Relaxed structures from a DFT study of Pb on C's site in SiC (P63mc)

They can include metastable forms and reference structures, such as a clean host or a free molecule. Learned potentials proposed many of the starting structures, and made any amorphous part.

A periodic cell (C47PbSi48, charge -2), relaxed in HSE06:
96
Lattice="0 0 10.0772 9.2335 5.3309 0 0 10.6619 0" pbc="T T T"
Si 4.641 2.679 0.003
Si 3.103 5.343 0.002
Si 1.545 7.98 0.002
Si 4.606 8.012 0.001
Si 6.145 10.674 0.003
Si 7.704 13.309 0
C 1.596 2.697 1.786
C 7.64 8.03 1.778
C 0.004 10.595 1.778
C 4.63 2.673 1.886
C 0.004 5.32 1.887
C 3.091 5.337 1.886
C 6.164 5.335 1.888
C 1.542 7.982 1.886
C 4.606 8.004 1.885
C 3.072 10.669 1.887
C 6.146 10.67 1.886
C 7.697 13.312 1.885
Si 9.232 7.106 2.122
Si 3.086 1.788 2.514
Si 1.553 4.442 2.514
Si 4.627 4.447 2.525
Si 0.002 7.095 2.525
Si 3.078 7.106 2.532
Si 6.149 7.12 2.514
Si 1.534 9.761 2.511
Si 4.607 9.78 2.525
Si 7.682 9.774 2.511
Si 6.156 12.439 2.532
Si 7.702 15.091 2.514
C 1.591 4.53 4.409
C 4.631 4.45 4.413
C 0 7.084 4.408
C 3.071 7.102 4.411
C 6.034 7.112 4.4
C 1.601 9.676 4.398
C 4.596 9.784 4.409
C 7.64 9.873 4.398
C 3.182 12.439 4.408
C 6.148 12.436 4.411
C 7.638 14.998 4.401
Pb 9.179 7.077 4.466
Si 6.165 5.336 5.031
Si 3.122 5.367 5.042
Si 1.545 7.945 5.044
Si 4.559 8.021 5.047
Si 3.069 10.661 5.035
Si 6.114 10.692 5.044
Si 9.228 10.653 5.034
Si 4.671 13.346 5.042
Si 7.688 13.264 5.047
Si 1.874 2.857 5.184
Si 7.29 8.229 5.211
Si 0.002 10.195 5.211
C 0 5.326 6.924
C 3.094 5.341 6.928
C 6.165 5.335 6.92
C 1.55 7.967 6.929
C 4.592 8.002 6.931
C 3.075 10.662 6.925
C 6.136 10.685 6.929
C 4.635 13.335 6.929
C 7.688 13.303 6.931
C 1.599 2.699 7.024
C 7.638 8.036 7.037
C 0.007 10.593 7.037
Si 1.54 0.893 7.551
Si 0.006 3.551 7.552
Si 3.132 3.584 7.575
Si 1.557 6.208 7.562
Si 4.622 6.241 7.552
Si 7.705 6.224 7.555
Si 0.004 8.814 7.565
Si 3.07 8.873 7.556
Si 6.096 8.923 7.567
Si 7.681 11.547 7.555
Si 4.617 11.568 7.562
Si 6.179 14.208 7.553
C 0.01 3.561 9.44
C 3.139 3.588 9.446
C 7.696 6.219 9.442
C 0.011 8.825 9.444
C 6.11 8.922 9.445
C 1.552 11.553 9.44
C 1.553 6.207 9.457
C 4.635 6.238 9.452
C 3.07 8.893 9.454
C 7.698 11.538 9.454
C 4.614 11.567 9.457
C 6.181 14.221 9.452
Si 1.586 2.691 10.007
Si 7.658 8.024 10
Si 0.007 10.614 9.999
Si 0.007 5.324 10.075
Si 6.168 5.337 10.074
Si 3.077 10.67 10.075

A periodic cell (C47PbSi48, charge +6), relaxed in HSE06:
96
Lattice="0 0 10.0772 9.2335 5.3309 0 0 10.6619 0" pbc="T T T"
Si 0 5.343 0.003
Si 6.144 5.323 0.004
Si 3.085 5.352 0.01
Si 1.552 7.978 0.007
Si 4.594 7.992 0.008
Si 3.089 10.654 0.003
Si 6.147 10.681 0.007
Si 4.639 13.322 0.01
Si 7.68 13.308 0.009
Si 9.23 7.106 1.782
C 1.56 2.677 1.866
C 4.621 2.668 1.892
C 0 5.329 1.9
C 3.084 5.332 1.892
C 6.156 5.33 1.901
C 1.536 7.99 1.889
C 4.612 8 1.891
C 7.67 8.008 1.863
C 3.077 10.661 1.9
C 6.149 10.661 1.889
C 7.696 13.32 1.891
C 9.232 15.965 1.864
Si 4.614 4.44 2.51
Si 1.546 4.47 2.486
Si 3.076 7.109 2.494
Si 6.125 7.1 2.487
Si 1.557 9.751 2.483
Si 4.617 9.771 2.51
Si 7.685 9.8 2.484
Si 3.105 12.43 2.485
Si 6.155 12.435 2.494
Si 9.232 12.439 2.51
Si 7.673 15.081 2.487
Pb 0.012 1.773 4.308
C 4.625 4.447 4.413
C 1.537 4.455 4.402
C 3.075 7.112 4.39
C 6.141 7.102 4.403
C 1.553 9.769 4.4
C 4.609 9.775 4.413
C 7.697 9.787 4.401
C 3.086 12.428 4.401
C 6.156 12.431 4.39
C 9.231 12.429 4.414
C 7.683 15.093 4.404
Si -0.001 5.345 5.073
Si 6.143 5.323 5.075
Si 3.136 5.382 5.053
Si 1.551 7.915 5.054
Si 4.538 8.021 5.052
Si 3.091 10.652 5.073
Si 6.092 10.712 5.054
Si 7.677 13.245 5.051
Si 4.689 13.352 5.053
Si 2.075 2.975 5.282
Si 7.175 8.296 5.27
Si 0 10.052 5.274
C 0 5.339 6.933
C 3.083 5.336 6.926
C 6.147 5.325 6.934
C 1.54 7.988 6.926
C 4.608 7.997 6.925
C 3.086 10.656 6.933
C 6.15 10.665 6.926
C 4.624 13.328 6.926
C 7.691 13.318 6.925
C 1.541 2.665 6.971
C 7.694 7.997 6.968
C 0.002 10.659 6.968
Si 0 3.597 7.569
Si 3.156 3.598 7.62
Si 1.544 6.213 7.579
Si 4.62 6.227 7.579
Si 7.657 6.197 7.567
Si 0 8.798 7.616
Si 3.071 8.883 7.579
Si 6.083 8.926 7.614
Si 1.578 11.526 7.569
Si 7.69 11.543 7.579
Si 4.615 11.555 7.579
Si 6.165 14.213 7.579
C 0.001 3.555 9.449
C 7.693 6.217 9.447
C 1.541 11.549 9.449
C 3.111 3.572 9.473
C 1.543 6.211 9.459
C 4.622 6.224 9.46
C 3.07 8.885 9.459
C 6.123 8.902 9.467
C 7.692 11.542 9.459
C 4.612 11.556 9.459
C 6.163 14.215 9.46
C 9.232 14.177 9.469
Si 1.577 2.687 9.975
Si 7.654 8.017 9.974
Si 9.232 15.946 9.974

A periodic cell (C47PbSi48, charge +5, net moment 1 μB), relaxed in HSE06:
96
Lattice="0 0 10.0772 9.2335 5.3309 0 0 10.6619 0" pbc="T T T"
Si 3.087 5.348 0.002
Si 6.149 5.327 -0.001
Si 1.548 7.977 0.004
Si 4.594 7.995 0.005
Si 6.144 10.679 0.004
Si 4.637 13.326 0.002
Si 7.683 13.308 0.005
C 1.59 2.694 1.803
C 7.654 8.019 1.813
C 0 10.613 1.814
Si 0.011 1.78 1.878
C 4.624 2.67 1.887
C -0.001 5.326 1.896
C 3.086 5.334 1.887
C 6.159 5.332 1.897
C 1.537 7.988 1.888
C 4.61 8.001 1.889
C 3.074 10.663 1.895
C 6.148 10.663 1.888
C 7.696 13.319 1.889
Si 4.617 4.442 2.504
Si 1.549 4.456 2.472
Si 3.076 7.109 2.491
Si 6.136 7.109 2.477
Si 1.545 9.757 2.476
Si 4.613 9.773 2.506
Si 7.683 9.786 2.475
Si 3.095 12.439 2.473
Si 6.156 12.436 2.491
Si 9.232 12.435 2.506
Si 7.686 15.087 2.478
Pb 9.199 7.108 4.297
C 1.533 4.445 4.395
C 4.624 4.446 4.407
C 3.073 7.112 4.387
C 6.147 7.103 4.401
C 1.548 9.772 4.397
C 4.606 9.775 4.409
C 7.698 9.777 4.397
C 3.081 12.429 4.394
C 6.157 12.432 4.387
C 9.23 12.427 4.408
C 7.688 15.098 4.401
Si 3.129 5.374 5.046
Si 1.545 7.924 5.05
Si 4.542 8.02 5.047
Si 6.094 10.706 5.05
Si 4.68 13.349 5.046
Si 7.68 13.253 5.047
Si 6.143 5.322 5.067
Si 3.086 10.654 5.065
Si 9.231 10.672 5.066
Si 2.038 2.95 5.278
Si 7.189 8.286 5.293
Si 0.001 10.095 5.285
C 3.082 5.336 6.918
C 6.148 5.326 6.928
C 1.537 7.987 6.922
C 4.606 7.998 6.92
C 3.081 10.657 6.927
C 6.147 10.664 6.921
C 9.232 10.666 6.927
C 4.623 13.327 6.918
C 7.69 13.316 6.921
C 1.548 2.67 6.983
C 7.669 8.007 7.003
C 9.231 15.966 7
Si 3.153 3.597 7.612
Si 1.542 6.212 7.573
Si 4.619 6.226 7.573
Si 7.658 6.197 7.579
Si 3.067 8.882 7.573
Si 6.08 8.925 7.623
Si 9.229 8.924 7.575
Si 1.571 11.526 7.576
Si 7.688 11.542 7.573
Si 4.612 11.556 7.573
Si 9.231 14.129 7.619
Si 6.164 14.212 7.573
C 0.001 3.555 9.445
C 7.692 6.216 9.447
C 1.541 11.549 9.445
C 3.119 3.577 9.455
C 1.542 6.21 9.454
C 4.622 6.227 9.455
C -0.001 8.836 9.462
C 3.068 8.885 9.455
C 6.113 8.908 9.465
C 7.691 11.54 9.455
C 4.611 11.557 9.454
C 6.165 14.216 9.455
Si 1.583 2.69 9.979
Si 7.651 8.019 9.982
Si 9.232 15.943 9.983
Si 3.082 10.658 10.075
Si 9.232 10.666 10.075

A periodic cell (C47PbSi48, charge +2, net moment 2 μB), relaxed in HSE06:
96
Lattice="0 0 10.0772 9.2335 5.3309 0 0 10.6619 0" pbc="T T T"
Si 0.001 5.327 0.001
Si 3.095 5.344 0.005
Si 6.16 5.332 0.002
Si 1.544 7.975 0.007
Si 4.598 8.004 0.007
Si 3.076 10.664 0
Si 6.141 10.675 0.006
Si 4.638 13.334 0.005
Si 7.693 13.306 0.007
C 1.604 2.702 1.774
C 7.638 8.03 1.778
C 0.002 10.595 1.778
C 4.629 2.672 1.889
C 0.001 5.322 1.897
C 3.091 5.337 1.889
C 6.165 5.335 1.898
C 1.54 7.984 1.89
C 4.608 8.003 1.89
C 3.071 10.666 1.896
C 6.146 10.668 1.89
C 7.697 13.315 1.89
Si 0.007 1.781 2.001
Si 3.088 1.788 2.489
Si 1.554 4.445 2.489
Si 4.624 4.446 2.514
Si 0 7.099 2.515
Si 3.078 7.109 2.51
Si 6.147 7.119 2.492
Si 1.534 9.759 2.491
Si 4.61 9.777 2.515
Si 7.68 9.775 2.491
Si 6.157 12.438 2.51
Si 7.7 15.091 2.493
Pb 9.228 7.104 4.342
C 4.627 4.447 4.412
C 1.571 4.49 4.405
C -0.001 7.096 4.412
C 3.077 7.11 4.4
C 6.096 7.113 4.409
C 1.567 9.719 4.408
C 4.607 9.778 4.412
C 7.661 9.823 4.408
C 3.137 12.44 4.405
C 6.157 12.436 4.4
C 7.67 15.049 4.409
Si 0 5.334 5.049
Si 6.153 5.329 5.05
Si 3.122 5.373 5.04
Si 1.552 7.935 5.043
Si 4.558 8.013 5.041
Si 3.082 10.658 5.049
Si 6.11 10.703 5.042
Si 4.676 13.343 5.04
Si 7.68 13.267 5.041
Si 1.931 2.89 5.236
Si 7.31 8.219 5.242
Si 0.002 10.217 5.243
C 0.001 5.331 6.924
C 3.09 5.339 6.922
C 6.155 5.33 6.925
C 1.54 7.98 6.924
C 4.603 8.002 6.924
C 3.079 10.661 6.924
C 6.143 10.67 6.924
C 4.631 13.333 6.922
C 7.694 13.311 6.924
C 1.585 2.691 7.018
C 7.644 8.024 7.028
C 0 10.602 7.028
Si 0 3.579 7.572
Si 3.144 3.591 7.606
Si 1.548 6.209 7.567
Si 4.622 6.231 7.567
Si 7.674 6.206 7.574
Si 0.001 8.81 7.612
Si 3.067 8.882 7.567
Si 6.093 8.921 7.611
Si 1.562 11.536 7.572
Si 7.688 11.54 7.567
Si 4.613 11.561 7.567
Si 6.169 14.213 7.567
C 0.003 3.557 9.443
C 7.694 6.218 9.445
C 1.544 11.549 9.443
C 3.133 3.584 9.452
C 1.547 6.206 9.456
C 4.628 6.232 9.456
C 0.002 8.823 9.456
C 3.065 8.887 9.456
C 6.105 8.916 9.456
C 7.691 11.537 9.456
C 4.61 11.563 9.456
C 6.173 14.218 9.456
Si 1.589 2.693 9.994
Si 7.649 8.024 9.996
Si 0.001 10.607 9.996

A periodic cell (C47PbSi48, charge +4), relaxed in HSE06:
96
Lattice="0 0 10.0772 9.2335 5.3309 0 0 10.6619 0" pbc="T T T"
Si 0 5.33 -0.001
Si 3.092 5.347 0.004
Si 6.155 5.329 0.003
Si 1.545 7.976 0.01
Si 4.597 8.001 0.009
Si 3.078 10.661 -0.001
Si 6.142 10.675 0.009
Si 4.638 13.33 0.004
Si 7.689 13.306 0.011
C 1.614 2.708 1.759
C 7.644 8.027 1.78
C 0.002 10.603 1.783
Si 0.023 1.793 1.946
C 0.001 5.323 1.898
C 3.09 5.338 1.891
C 6.163 5.334 1.9
C 1.539 7.988 1.896
C 4.612 8.002 1.895
C 3.072 10.666 1.898
C 6.149 10.664 1.895
C 4.629 13.333 1.891
C 7.697 13.319 1.896
Si 3.087 1.787 2.467
Si 1.553 4.444 2.468
Si 4.623 4.445 2.506
Si 0 7.1 2.51
Si 3.078 7.111 2.498
Si 6.151 7.116 2.478
Si 1.533 9.766 2.477
Si 4.611 9.776 2.509
Si 7.685 9.771 2.477
Si 6.158 12.436 2.498
Si 7.7 15.095 2.479
Pb 9.227 7.096 4.277
C 1.532 4.438 4.396
C 4.625 4.447 4.409
C 3.071 7.117 4.395
C 6.149 7.104 4.405
C 1.534 9.784 4.403
C 4.602 9.776 4.411
C 7.702 9.761 4.403
C 3.069 12.432 4.395
C 6.158 12.426 4.395
C 9.229 12.423 4.411
C 7.689 15.097 4.406
Si 3.126 5.373 5.045
Si 4.555 8.017 5.048
Si 4.677 13.346 5.046
Si 7.683 13.262 5.048
Si 6.148 5.325 5.064
Si 1.537 7.936 5.053
Si 3.079 10.656 5.064
Si 6.102 10.691 5.052
Si 9.231 10.664 5.064
Si 2.016 2.94 5.29
Si 7.252 8.24 5.303
Si 9.223 15.488 5.308
C 3.083 5.336 6.917
C 6.151 5.327 6.929
C 1.537 7.985 6.926
C 4.605 7.998 6.923
C 3.078 10.658 6.928
C 6.146 10.664 6.925
C 9.232 10.662 6.928
C 4.625 13.327 6.917
C 7.691 13.314 6.924
C 1.558 2.674 7.001
C 7.653 8.014 7.037
C 9.229 15.942 7.043
Si 3.155 3.597 7.614
Si 1.542 6.21 7.573
Si 4.621 6.228 7.574
Si 7.662 6.199 7.592
Si 3.067 8.881 7.575
Si 6.083 8.924 7.628
Si 9.228 8.918 7.583
Si 1.566 11.526 7.584
Si 7.687 11.54 7.575
Si 4.612 11.555 7.573
Si 9.232 14.129 7.631
Si 6.167 14.213 7.574
C 0.002 3.557 9.445
C 3.13 3.583 9.447
C 1.544 11.549 9.446
C 1.546 6.208 9.458
C 4.625 6.23 9.458
C 7.69 6.216 9.452
C 0.001 8.824 9.466
C 3.066 8.885 9.459
C 6.105 8.914 9.463
C 7.69 11.538 9.459
C 4.611 11.56 9.457
C 6.17 14.215 9.458
Si 1.591 2.695 9.98
Si 7.647 8.021 9.99
Si 9.232 15.938 9.992

A periodic cell (C47PbSi48, charge +3, net moment 3 μB), relaxed in HSE06:
96
Lattice="0 0 10.0772 9.2335 5.3309 0 0 10.6619 0" pbc="T T T"
Si 0.001 5.333 0.011
Si 3.091 5.346 0.016
Si 6.154 5.33 0.011
Si 1.546 7.978 0.015
Si 4.598 8 0.016
Si 3.08 10.661 0.011
Si 6.143 10.677 0.015
Si 4.637 13.331 0.016
Si 7.688 13.309 0.016
C 1.583 2.691 1.829
C 7.65 8.021 1.828
C 0 10.61 1.827
C 4.626 2.671 1.898
C 0 5.325 1.907
C 3.087 5.335 1.898
C 6.16 5.333 1.908
C 1.538 7.985 1.897
C 4.608 8.002 1.898
C 3.073 10.664 1.906
C 6.146 10.666 1.897
C 7.695 13.316 1.898
Si 9.232 7.107 1.973
Si 4.619 4.444 2.525
Si 1.551 4.46 2.505
Si 3.077 7.108 2.517
Si 6.132 7.111 2.506
Si 1.547 9.752 2.504
Si 4.612 9.775 2.525
Si 7.68 9.791 2.504
Si 3.099 12.441 2.505
Si 6.155 12.438 2.517
Si 9.232 12.435 2.525
Si 7.685 15.083 2.506
Pb -0.001 1.773 4.393
C 4.626 4.448 4.423
C 1.574 4.502 4.416
C -0.001 7.098 4.423
C 3.078 7.109 4.408
C 6.085 7.111 4.417
C 1.577 9.71 4.415
C 4.608 9.778 4.422
C 7.657 9.837 4.416
C 3.148 12.438 4.416
C 6.157 12.437 4.408
C 7.663 15.043 4.417
Si 0 5.341 5.064
Si 6.149 5.327 5.065
Si 3.127 5.38 5.054
Si 1.556 7.927 5.055
Si 4.548 8.016 5.054
Si 3.086 10.657 5.064
Si 6.103 10.712 5.055
Si 4.684 13.346 5.054
Si 7.677 13.259 5.053
Si 1.968 2.912 5.232
Si 7.269 8.244 5.229
Si 0.003 10.171 5.229
C 0.001 5.333 6.936
C 3.09 5.339 6.936
C 6.154 5.33 6.937
C 1.54 7.982 6.936
C 4.604 8.002 6.936
C 3.08 10.661 6.936
C 6.144 10.67 6.936
C 4.63 13.333 6.936
C 7.694 13.313 6.936
C 1.575 2.686 7.008
C 7.659 8.018 7.007
C 0.001 10.621 7.006
Si 0.001 3.583 7.577
Si 3.143 3.591 7.617
Si 1.547 6.211 7.58
Si 4.622 6.23 7.58
Si 7.671 6.205 7.576
Si 0.001 8.813 7.616
Si 3.068 8.884 7.579
Si 6.095 8.921 7.616
Si 1.565 11.536 7.577
Si 7.689 11.542 7.579
Si 4.614 11.56 7.58
Si 6.168 14.214 7.58
C 0.001 3.556 9.456
C 3.12 3.578 9.472
C 1.545 6.208 9.466
C 4.625 6.229 9.467
C 7.694 6.219 9.455
C 0.001 8.838 9.47
C 3.067 8.887 9.467
C 6.116 8.909 9.47
C 7.692 11.54 9.466
C 1.542 11.55 9.456
C 4.611 11.56 9.467
C 6.169 14.218 9.467
Si 1.579 2.689 10.007
Si 7.654 8.02 10.007
Si 0 10.615 10.006

A periodic cell (C47PbSi48, charge +4, net moment 2 μB), relaxed in DD-RSH-CAM:
96
Lattice="0 0 10.0772 9.2335 5.3309 0 0 10.6619 0" pbc="T T T"
Si 3.094 5.349 0.006
Si 6.154 5.328 0.001
Si 1.55 7.979 0.006
Si 4.599 7.998 0.004
Si 6.147 10.678 0.004
Si 4.641 13.33 0.006
Si 7.689 13.308 0.005
C 1.589 2.695 1.815
C 7.649 8.02 1.81
C 9.231 15.942 1.815
Si 0.002 1.78 1.92
C 0.003 5.326 1.896
C 3.091 5.339 1.888
C 6.161 5.333 1.898
C 1.538 7.99 1.891
C 4.612 8.003 1.887
C 3.075 10.665 1.896
C 6.151 10.661 1.889
C 4.63 13.332 1.889
C 7.697 13.316 1.888
Si 4.62 4.444 2.512
Si 1.556 4.464 2.489
Si -0.001 7.104 2.511
Si 3.079 7.113 2.5
Si 6.135 7.108 2.485
Si 1.543 9.761 2.481
Si 4.613 9.774 2.509
Si 7.688 9.781 2.479
Si 3.103 12.442 2.488
Si 6.159 12.434 2.5
Si 7.683 15.082 2.489
Pb 0.019 1.772 4.353
C 4.622 4.446 4.41
C 1.578 4.51 4.402
C 3.072 7.13 4.393
C 6.104 7.099 4.402
C 1.535 9.786 4.401
C 4.604 9.775 4.411
C 7.709 9.76 4.399
C 3.136 12.44 4.402
C 6.162 12.414 4.393
C 9.229 12.427 4.411
C 7.649 15.04 4.404
Si 3.126 5.388 5.044
Si 1.539 7.938 5.05
Si 4.538 8.021 5.047
Si 7.672 13.245 5.046
Si 4.681 13.34 5.045
Si 0.015 5.338 5.061
Si 6.139 5.316 5.062
Si 3.084 10.67 5.06
Si 6.099 10.694 5.051
Si 1.979 2.933 5.239
Si 7.204 8.242 5.264
Si 9.188 15.462 5.26
C 0.004 5.334 6.927
C 3.091 5.343 6.923
C 6.152 5.327 6.928
C 1.541 7.989 6.924
C 4.609 8.002 6.924
C 3.083 10.662 6.927
C 6.152 10.664 6.924
C 4.633 13.33 6.923
C 7.695 13.313 6.925
C 1.58 2.688 7.005
C 7.678 8.003 6.992
C 9.232 15.962 7.002
Si 0.012 3.587 7.57
Si 3.15 3.594 7.61
Si 1.55 6.213 7.572
Si 4.622 6.228 7.573
Si 7.664 6.196 7.575
Si 0.002 8.806 7.615
Si 3.07 8.887 7.572
Si 6.09 8.923 7.614
Si 1.571 11.539 7.57
Si 7.694 11.54 7.572
Si 4.616 11.56 7.571
Si 6.168 14.212 7.572
C 0.005 3.556 9.445
C 7.694 6.217 9.446
C 1.544 11.551 9.446
C 3.127 3.581 9.462
C 1.548 6.211 9.457
C 4.628 6.23 9.456
C 0.003 8.838 9.463
C 3.07 8.888 9.456
C 6.12 8.907 9.459
C 7.694 11.539 9.456
C 4.615 11.559 9.457
C 6.172 14.217 9.457
Si 1.587 2.692 9.99
Si 7.657 8.018 9.987
Si 0.001 10.615 9.99
Si 0.004 5.335 10.076
Si 3.084 10.661 10.076

A periodic cell (C47PbSi48, charge +3, net moment 1 μB), relaxed in DD-RSH-CAM:
96
Lattice="0 0 10.0772 9.2335 5.3309 0 0 10.6619 0" pbc="T T T"
Si 0.008 5.33 0.006
Si 3.102 5.348 0.01
Si 6.162 5.332 0.01
Si 1.55 7.979 0.016
Si 4.604 8.004 0.014
Si 3.083 10.665 0.005
Si 6.149 10.676 0.015
Si 4.645 13.335 0.01
Si 7.697 13.308 0.015
C 1.621 2.712 1.77
C 7.647 8.027 1.787
C 0.004 10.602 1.79
C 0.008 5.323 1.903
C 3.099 5.343 1.895
C 6.17 5.336 1.906
C 1.544 7.991 1.902
C 4.616 8.006 1.897
C 3.077 10.669 1.903
C 6.156 10.663 1.901
C 4.64 13.335 1.895
C 7.703 13.317 1.898
Si 0.028 1.793 1.976
Si 3.099 1.792 2.486
Si 4.629 4.447 2.517
Si 1.565 4.452 2.488
Si 0.005 7.1 2.519
Si 3.084 7.116 2.51
Si 6.152 7.117 2.492
Si 1.535 9.772 2.488
Si 4.614 9.778 2.518
Si 7.694 9.767 2.486
Si 6.165 12.435 2.51
Si 7.702 15.091 2.495
Pb 0.017 1.775 4.32
C 4.626 4.447 4.415
C 1.58 4.501 4.407
C 3.072 7.134 4.403
C 6.104 7.101 4.413
C 7.713 9.745 4.411
C 1.526 9.797 4.411
C 4.603 9.776 4.417
C 3.138 12.443 4.406
C 6.169 12.411 4.403
C 9.231 12.423 4.418
C 7.657 15.044 4.414
Si 3.124 5.384 5.049
Si 4.681 13.338 5.049
Si 0.017 5.329 5.064
Si 6.143 5.318 5.064
Si 1.534 7.948 5.059
Si 4.55 8.02 5.055
Si 3.082 10.674 5.063
Si 6.108 10.681 5.059
Si 7.679 13.252 5.054
Si 1.954 2.912 5.245
Si 7.252 8.202 5.292
Si 9.183 15.514 5.29
C 0.007 5.331 6.933
C 3.095 5.345 6.926
C 6.157 5.328 6.935
C 1.542 7.988 6.933
C 4.608 8.004 6.933
C 3.083 10.663 6.933
C 6.152 10.664 6.933
C 4.638 13.33 6.926
C 7.698 13.31 6.934
C 1.588 2.692 7.018
C 7.658 8.013 7.039
C 9.232 15.941 7.045
Si 0.011 3.582 7.582
Si 3.154 3.595 7.61
Si 1.553 6.211 7.577
Si 4.626 6.231 7.578
Si 7.67 6.199 7.595
Si 0.004 8.805 7.631
Si 3.071 8.887 7.579
Si 6.092 8.923 7.629
Si 1.568 11.54 7.581
Si 7.696 11.538 7.579
Si 4.618 11.562 7.577
Si 6.173 14.212 7.578
C 0.01 3.559 9.449
C 1.55 11.552 9.449
C 3.142 3.588 9.453
C 1.553 6.21 9.465
C 4.634 6.234 9.464
C 7.696 6.217 9.457
C 0.008 8.828 9.47
C 3.072 8.889 9.465
C 6.115 8.914 9.468
C 7.697 11.538 9.465
C 4.618 11.562 9.464
C 6.179 14.219 9.465
Si 1.601 2.699 9.992
Si 7.658 8.021 10.001
Si 0.005 10.613 10.002

A periodic cell (C47PbSi48, charge +2), relaxed in DD-RSH-CAM:
96
Lattice="0 0 10.0772 9.2335 5.3309 0 0 10.6619 0" pbc="T T T"
Si 0.005 5.327 0.01
Si 3.1 5.347 0.018
Si 6.159 5.332 0.013
Si 1.545 7.98 0.018
Si 4.6 8.005 0.015
Si 3.076 10.667 0.009
Si 6.145 10.674 0.017
Si 4.642 13.337 0.018
Si 7.695 13.307 0.015
C 1.606 2.704 1.783
C 7.635 8.023 1.786
C 9.227 15.924 1.783
C 0.003 5.321 1.907
C 3.093 5.345 1.9
C 6.162 5.334 1.908
C 1.536 7.991 1.904
C 4.607 8.005 1.897
C 3.071 10.669 1.906
C 6.151 10.66 1.904
C 4.637 13.332 1.901
C 7.697 13.312 1.897
Si 0.005 1.776 2.01
Si 3.095 1.793 2.506
Si 4.621 4.445 2.526
Si 1.561 4.451 2.507
Si 3.076 7.117 2.52
Si 6.142 7.114 2.501
Si 1.524 9.775 2.492
Si 4.607 9.776 2.524
Si 7.689 9.758 2.492
Si 6.161 12.431 2.52
Si 9.232 12.429 2.525
Si 7.692 15.086 2.502
Pb 0.047 1.795 4.356
C 4.617 4.444 4.422
C 1.606 4.541 4.417
C 6.053 7.094 4.415
C 3.06 7.151 4.41
C 7.718 9.719 4.415
C 1.504 9.818 4.414
C 4.597 9.776 4.422
C 6.173 12.395 4.41
C 9.225 12.422 4.423
C 3.18 12.451 4.417
C 7.622 15.006 4.414
Si 3.117 5.397 5.049
Si 4.684 13.329 5.049
Si 0.025 5.321 5.06
Si 6.129 5.312 5.06
Si 1.52 7.965 5.056
Si 4.536 8.021 5.055
Si 3.076 10.69 5.06
Si 6.114 10.664 5.058
Si 7.67 13.243 5.054
Si 1.921 2.901 5.231
Si 7.254 8.146 5.272
Si 9.13 15.546 5.263
C 0.005 5.33 6.934
C 6.152 5.328 6.936
C 3.096 5.35 6.933
C 1.538 7.992 6.933
C 4.605 8.007 6.936
C 3.079 10.667 6.934
C 6.151 10.662 6.934
C 4.641 13.332 6.933
C 7.697 13.309 6.936
C 1.612 2.709 7.047
C 7.654 8.01 7.035
C 9.224 15.946 7.035
Si 0.019 3.575 7.58
Si 3.15 3.595 7.618
Si 1.552 6.213 7.576
Si 4.622 6.233 7.579
Si 7.667 6.2 7.594
Si 0.001 8.814 7.623
Si 3.067 8.891 7.578
Si 6.096 8.92 7.625
Si 7.695 11.537 7.578
Si 1.565 11.554 7.577
Si 4.617 11.564 7.576
Si 6.17 14.211 7.579
C 1.544 0.89 9.452
C 0.005 3.557 9.453
C 3.145 3.592 9.467
C 1.55 6.21 9.467
C 4.631 6.236 9.467
C 7.691 6.216 9.457
C 0.004 8.827 9.464
C 3.067 8.89 9.466
C 6.111 8.915 9.466
C 7.694 11.536 9.466
C 4.615 11.563 9.467
C 6.178 14.218 9.467
Si 1.598 2.699 10.005
Si 7.654 8.02 10.005
Si 0.001 10.611 10.004

A periodic cell (C47PbSi48), relaxed in DD-RSH-CAM:
96
Lattice="0 0 10.0772 9.2335 5.3309 0 0 10.6619 0" pbc="T T T"
Si 0.001 5.321 0.003
Si 3.097 5.342 0.008
Si 6.165 5.336 0.003
Si 1.541 7.974 0.007
Si 4.599 8.007 0.007
Si 3.07 10.666 0.002
Si 6.138 10.674 0.007
Si 4.637 13.338 0.008
Si 7.696 13.306 0.007
C 1.598 2.699 1.78
C 7.634 8.031 1.776
C 0 10.591 1.777
C 4.629 2.672 1.888
C 0 5.32 1.896
C 3.091 5.337 1.888
C 6.165 5.336 1.897
C 1.54 7.98 1.888
C 4.604 8.003 1.888
C 3.069 10.666 1.896
C 6.143 10.67 1.888
C 7.695 13.312 1.888
Si 9.23 7.106 2.062
Si 3.086 1.789 2.509
Si 1.554 4.442 2.509
Si 4.624 4.446 2.522
Si -0.001 7.097 2.522
Si 3.078 7.106 2.523
Si 6.145 7.121 2.508
Si 1.531 9.756 2.509
Si 4.607 9.778 2.522
Si 7.676 9.774 2.509
Si 6.155 12.439 2.523
Si 7.702 15.088 2.509
Pb 0 1.777 4.403
C 1.603 4.534 4.411
C 4.631 4.45 4.415
C 0 7.09 4.414
C 3.08 7.105 4.406
C 6.044 7.121 4.411
C 1.59 9.664 4.411
C 4.602 9.781 4.413
C 7.625 9.87 4.411
C 3.192 12.446 4.411
C 6.156 12.441 4.406
C 7.651 15.002 4.411
Si -0.001 5.322 5.036
Si 6.165 5.336 5.035
Si 3.125 5.378 5.036
Si 1.559 7.927 5.036
Si 4.553 8.013 5.036
Si 3.072 10.664 5.036
Si 6.106 10.712 5.036
Si 4.684 13.344 5.036
Si 7.678 13.264 5.036
Si 1.893 2.867 5.187
Si 7.347 8.201 5.186
Si 0.006 10.256 5.186
C 0.001 5.327 6.921
C 3.096 5.341 6.926
C 6.159 5.332 6.921
C 1.542 7.974 6.926
C 4.6 8.005 6.926
C 3.077 10.662 6.922
C 6.138 10.674 6.926
C 4.636 13.336 6.926
C 7.695 13.307 6.927
C 1.604 2.702 7.026
C 7.632 8.033 7.025
C 0.002 10.587 7.025
Si 0.002 3.566 7.557
Si 3.136 3.586 7.601
Si 1.55 6.206 7.562
Si 4.625 6.232 7.562
Si 7.687 6.213 7.556
Si 0.003 8.819 7.6
Si 3.065 8.883 7.562
Si 6.101 8.918 7.601
Si 1.552 11.544 7.557
Si 7.688 11.538 7.562
Si 4.612 11.564 7.562
Si 6.173 14.215 7.562
C 0.002 3.556 9.44
C 7.695 6.219 9.439
C 1.543 11.549 9.44
C 3.136 3.586 9.456
C 1.548 6.203 9.456
C 4.63 6.233 9.457
C 0.003 8.82 9.454
C 3.063 8.888 9.456
C 6.101 8.919 9.454
C 7.691 11.535 9.456
C 4.607 11.565 9.457
C 6.175 14.219 9.457
Si 1.585 2.691 10.004
Si 7.65 8.023 10.002
Si 0.001 10.608 10.003
